Relaxed structures: Al0.25Ga0.75As0.6875P0.3125/GaAs on GaAs(001)

Each layer is strained to the substrate's lattice, and an alloy is one quasirandom cell.

Bulk Al0.25Ga0.75As0.6875P0.3125, strained in its (001) plane (4 Al, 11 As, 12 Ga and 5 P atoms), relaxed in r2SCAN+rVV10:
32
Lattice="7.9917 0 0 0 7.9917 0 0 0 11.0555" pbc="T T T"
Ga 3.998 7.946 0.647
Al 7.99 7.99 0.604
Ga 0.045 4 0.655
Ga 3.949 4.04 0.691
P 1.991 4.006 2.036
As 5.999 4.005 2.034
As 1.989 7.984 2.037
As 6.004 7.983 2.033
Ga 5.992 2 3.43
Ga 2 2.051 3.402
Ga 1.994 5.943 3.412
Ga 6 5.993 3.443
As 0.002 2.014 4.837
As 3.995 2.014 4.837
As 0.005 5.978 4.837
As 3.994 5.977 4.837
Al 0.001 7.984 6.216
Ga 3.991 7.99 6.232
Ga 4.041 3.997 6.278
Al 7.944 4.004 6.265
As 1.991 4.003 7.63
P 6.001 4.003 7.639
As 1.988 7.983 7.635
As 6.001 7.983 7.642
Ga 1.958 2.002 9.024
Al 6.037 2.05 8.997
Ga 5.992 5.941 9.034
Ga 2 5.988 9.055
P -0.001 2.015 10.368
As 3.997 2.012 10.367
P 0.002 5.978 10.366
P 3.993 5.978 10.367

A superlattice of the two layers (5 Al, 42 As, 43 Ga and 6 P atoms), relaxed in r2SCAN:
96
Lattice="7.9917 0 0 0 7.9917 0 0 0 33.5367" pbc="T T T"
Al 0.011 0.002 0.653
Ga 3.989 -0.001 0.651
Ga 0.048 3.995 0.684
Ga 3.947 3.995 0.685
As 5.994 0.002 2.042
As 5.991 3.994 2.04
As 2.001 0.002 2.071
P 2 3.994 2.053
Ga 5.992 2 3.448
Ga 2.002 2.053 3.435
Ga 2.004 5.938 3.427
Ga 5.989 5.991 3.44
As 0 5.977 4.833
As -0.001 2.014 4.855
As 3.999 2.015 4.857
As 3.999 5.976 4.852
Al 0.001 7.979 6.22
Ga 3.992 7.989 6.244
Ga 4.044 3.997 6.29
Al 7.944 4.008 6.27
As 1.99 4.005 7.633
P 6.003 4.004 7.644
As 1.986 7.981 7.639
As 6.004 7.984 7.645
Ga 1.956 2.002 9.023
Al 6.036 2.05 8.997
Ga 5.994 5.942 9.032
Ga 1.999 5.988 9.059
As 3.998 2.012 10.364
P 7.988 2.015 10.365
P 3.997 5.977 10.365
P 7.991 5.977 10.364
Ga 0.043 4 11.707
Ga 3.95 4.04 11.744
Ga 4.001 7.944 11.699
Al 7.986 7.989 11.651
P 1.989 4.006 13.086
As 6.001 4.005 13.09
As 1.985 7.982 13.071
As 6.007 7.982 13.087
Ga 1.999 2.041 14.436
Ga 5.992 1.999 14.482
Ga 1.988 5.951 14.453
Ga 6.002 5.992 14.501
As 0.011 2.005 15.871
As 3.984 2.006 15.87
As 0.012 5.987 15.893
As 3.983 5.986 15.874
Ga 0.012 0.005 17.283
Ga 3.983 0.001 17.275
Ga 0.001 3.991 17.296
Ga 3.994 3.995 17.291
As 1.999 0.002 18.701
As 5.991 0.002 18.679
As 1.999 3.994 18.703
As 5.992 3.994 18.698
Ga 1.999 1.998 20.11
Ga 5.992 1.995 20.101
Ga 1.998 5.994 20.106
Ga 5.993 5.998 20.098
As 3.998 1.997 21.517
As 7.99 1.997 21.514
As 3.998 5.996 21.514
As 7.99 5.996 21.513
Ga -0.001 0 22.926
Ga 3.996 0 22.927
Ga 3.997 3.997 22.925
Ga 7.99 3.996 22.924
As 1.997 0 24.335
As 5.994 0 24.335
As 1.998 3.996 24.335
As 5.994 3.996 24.335
Ga 1.998 1.997 25.745
Ga 5.994 1.998 25.743
Ga 1.998 5.995 25.745
Ga 5.994 5.995 25.743
As 3.998 1.996 27.154
As 7.99 1.996 27.155
As 3.998 5.996 27.154
As 7.99 5.996 27.155
Ga 4 0 28.569
Ga 7.988 0 28.569
Ga -0.001 3.996 28.561
Ga 3.997 3.997 28.56
As 1.998 0 29.97
As 5.994 0.001 29.992
As 1.999 3.996 29.966
As 5.993 3.996 29.971
Ga 2.001 2 31.375
Ga 5.992 2.01 31.395
Ga 1.997 5.992 31.374
Ga 5.995 5.983 31.393
As 0.012 2.006 32.795
As 3.986 2.007 32.794
As 0.012 5.987 32.798
As 3.985 5.984 32.793
